Relaxed structures: Rb2K2HgP2

In Rb2K2HgP2, every K atom was replaced by Na or Cs. Each began in the structure of Rb2K2HgP2, and the atoms and the lattice relaxed within its symmetry.

Rb2K2HgP2 (R-3m), relaxed in r2SCAN (VASP):
{"group": "R-3m", "cell": {"a": 5.736, "c": 28.084}, "sites": [["Hg", "3a", 0, 0, 0], ["K", "6c", 0, 0, 0.3867], ["P", "6c", 0, 0, 0.0852], ["Rb", "6c", 0, 0, 0.2067]]}

Rb2K2HgP2 (R-3m), relaxed in PBEsol (VASP):
{"group": "R-3m", "cell": {"a": 5.684, "c": 27.757}, "sites": [["Hg", "3a", 0, 0, 0], ["K", "6c", 0, 0, 0.3875], ["P", "6c", 0, 0, 0.086], ["Rb", "6c", 0, 0, 0.207]]}

Rb2K2HgP2 (R-3m), relaxed in BLYP (SIESTA):
{"group": "R-3m", "cell": {"a": 5.853, "c": 28.825}, "sites": [["Hg", "3a", 0, 0, 0], ["K", "6c", 0, 0, 0.3871], ["P", "6c", 0, 0, 0.0858], ["Rb", "6c", 0, 0, 0.2079]]}

Rb2Na2HgP2 (R-3m), relaxed in PBEsol (VASP):
{"group": "R-3m", "cell": {"a": 5.256, "c": 28.584}, "sites": [["Hg", "3a", 0, 0, 0], ["Na", "6c", 0, 0, 0.3894], ["P", "6c", 0, 0, 0.0831], ["Rb", "6c", 0, 0, 0.2053]]}

Rb2Cs2HgP2 (R-3m), relaxed in PBEsol (VASP):
{"group": "R-3m", "cell": {"a": 6.047, "c": 27.236}, "sites": [["Cs", "6c", 0, 0, 0.3857], ["Hg", "3a", 0, 0, 0], ["P", "6c", 0, 0, 0.0879], ["Rb", "6c", 0, 0, 0.2083]]}

Rb2Cs2HgP2 (R-3m), relaxed in BLYP (SIESTA):
{"group": "R-3m", "cell": {"a": 6.286, "c": 28.361}, "sites": [["Cs", "6c", 0, 0, 0.3866], ["Hg", "3a", 0, 0, 0], ["P", "6c", 0, 0, 0.0877], ["Rb", "6c", 0, 0, 0.2071]]}
